Relaxed structures: Fm-3m Co2FeAl(100) on Cmcm AgCuS(010)

2 cells of Co2FeAl(100) on 1 of AgCuS(010), with [011] along [100]; the film is strained by +1.6% and −1.4% in the plane and −0.1% along its normal. The learned potential PET-MAD placed the film on the substrate, for up to three pairs of terminations. DFT then relaxed up to 6 Å on each side of the interface, with the rest of the substrate held and the rest of the film rigid, and the same atoms of each slab alone.

The strained slab of Fm-3m Co2FeAl(100) alone (10 Al, 20 Co and 10 Fe atoms), relaxed in r2SCAN+rVV10:
40
Lattice="3.9339 0 0 0 8.1124 0 0 0 25.92" pbc="T T F"
Co 3.658 1.721 6.486
Co 1.691 3.749 6.491
Co 3.658 5.777 6.486
Co 1.691 7.805 6.491
Al 1.691 1.721 7.985
Fe 3.658 3.749 8.034
Al 1.691 5.777 7.985
Fe 3.658 7.805 8.034
Co 3.658 1.721 9.423
Co 1.691 3.749 9.413
Co 3.658 5.777 9.423
Co 1.691 7.805 9.413
Fe 1.691 1.721 10.843
Fe 1.691 5.777 10.843
Al 3.658 3.749 10.856
Al 3.658 7.805 10.856
Co 3.658 1.721 12.255
Co 1.691 3.749 12.255
Co 3.658 5.777 12.255
Co 1.691 7.805 12.255
Al 1.691 1.721 13.665
Fe 3.658 3.749 13.665
Al 1.691 5.777 13.665
Fe 3.658 7.805 13.665
Co 3.658 1.721 15.074
Co 1.691 3.749 15.074
Co 3.658 5.777 15.074
Co 1.691 7.805 15.074
Fe 1.691 1.721 16.483
Al 3.658 3.749 16.483
Fe 1.691 5.777 16.483
Al 3.658 7.805 16.483
Co 3.658 1.721 17.892
Co 1.691 3.749 17.892
Co 3.658 5.777 17.892
Co 1.691 7.805 17.892
Al 1.691 1.721 19.302
Fe 3.658 3.749 19.302
Al 1.691 5.777 19.302
Fe 3.658 7.805 19.302

The interface (14 Ag, 10 Al, 20 Co, 14 Cu, 10 Fe and 14 S atoms), relaxed in r2SCAN+rVV10:
82
Lattice="3.9339 0 0 0 8.1124 0 0 0 50.4" pbc="T T F"
S 0.013 6.081 7
Cu 1.98 6.078 8.057
Ag 0.013 4.114 8.42
Ag 0.008 8.044 8.424
Cu 1.973 2.011 8.951
S 0.005 2.028 9.706
S 1.974 6.084 10.401
Cu 0.008 6.078 11.481
Ag 1.974 4.082 11.803
Ag 1.966 8.078 11.818
Cu 3.933 2.024 12.029
S 1.967 2.028 13.122
S 0 6.084 13.759
Cu 1.967 6.084 14.844
Ag 0 0 15.12
Ag 0 4.056 15.12
Cu 1.967 2.028 15.396
S 0 2.028 16.481
S 1.967 6.084 17.118
Cu 0 6.084 18.203
Ag 1.967 0 18.479
Ag 1.967 4.056 18.479
Cu 0 2.028 18.755
S 1.967 2.028 19.84
S 0 6.084 20.477
Cu 1.967 6.084 21.562
Ag 0 0 21.838
Ag 0 4.056 21.838
Cu 1.967 2.028 22.114
S 0 2.028 23.2
S 1.967 6.084 23.836
Ag 2.413 3.781 24.586
Cu 0.037 6.043 24.926
Cu 0.272 1.924 25.516
Ag 1.85 7.857 25.766
S 2.221 2.029 26.652
Ag 0.842 4.26 26.789
S 3.302 6.234 27.158
Ag 0.501 7.884 28.773
Cu 2.456 1.624 28.959
Cu 2.403 5.988 29.213
S 0.484 3.674 29.325
Al 2.424 7.947 30.704
Fe 0.455 1.725 30.758
Al 2.449 3.834 30.766
Fe 0.497 5.898 30.843
Co 2.446 1.826 32.124
Co 2.444 5.867 32.101
Co 0.48 3.832 32.178
Co 0.465 7.9 32.157
Al 0.477 1.807 33.611
Fe 2.446 3.836 33.612
Al 0.477 5.867 33.611
Fe 2.438 7.897 33.607
Co 2.443 1.811 35.016
Co 0.477 3.839 35.012
Co 2.444 5.869 35.011
Co 0.474 7.893 35.008
Fe 0.476 1.812 36.437
Al 2.443 3.84 36.437
Fe 0.476 5.868 36.437
Al 2.443 7.896 36.437
Co 2.443 1.812 37.846
Co 0.476 3.84 37.846
Co 2.443 5.868 37.846
Co 0.476 7.896 37.846
Al 0.476 1.812 39.255
Fe 2.443 3.84 39.255
Al 0.476 5.868 39.255
Fe 2.443 7.896 39.255
Co 2.443 1.812 40.664
Co 0.476 3.84 40.664
Co 2.443 5.868 40.664
Co 0.476 7.896 40.664
Fe 0.476 1.812 42.074
Al 2.443 3.84 42.074
Fe 0.476 5.868 42.074
Al 2.443 7.896 42.074
Co 2.443 1.812 43.483
Co 0.476 3.84 43.483
Co 2.443 5.868 43.483
Co 0.476 7.896 43.483

The strained slab of Fm-3m Co2FeAl(100) alone (10 Al, 20 Co and 10 Fe atoms), relaxed in r2SCAN+rVV10:
40
Lattice="3.9339 0 0 0 8.1124 0 0 0 25.92" pbc="T T F"
Al 2.314 3.997 6.574
Al 2.314 8.053 6.574
Fe 0.347 1.968 6.674
Fe 0.347 6.024 6.674
Co 2.314 1.969 7.937
Co 0.347 3.996 7.943
Co 2.314 6.025 7.937
Co 0.347 8.053 7.943
Al 0.347 1.968 9.434
Fe 2.314 3.996 9.438
Al 0.347 6.024 9.434
Fe 2.314 8.053 9.438
Co 2.314 1.968 10.823
Co 0.347 3.996 10.818
Co 2.314 6.024 10.823
Co 0.347 8.053 10.818
Fe 0.347 1.968 12.255
Al 2.314 3.996 12.255
Fe 0.347 6.024 12.255
Al 2.314 8.053 12.255
Co 2.314 1.968 13.665
Co 0.347 3.996 13.665
Co 2.314 6.024 13.665
Co 0.347 8.053 13.665
Al 0.347 1.968 15.074
Fe 2.314 3.996 15.074
Al 0.347 6.024 15.074
Fe 2.314 8.053 15.074
Co 2.314 1.968 16.483
Co 0.347 3.996 16.483
Co 2.314 6.024 16.483
Co 0.347 8.053 16.483
Fe 0.347 1.968 17.892
Al 2.314 3.996 17.892
Fe 0.347 6.024 17.892
Al 2.314 8.053 17.892
Co 2.314 1.968 19.302
Co 0.347 3.996 19.302
Co 2.314 6.024 19.302
Co 0.347 8.053 19.302
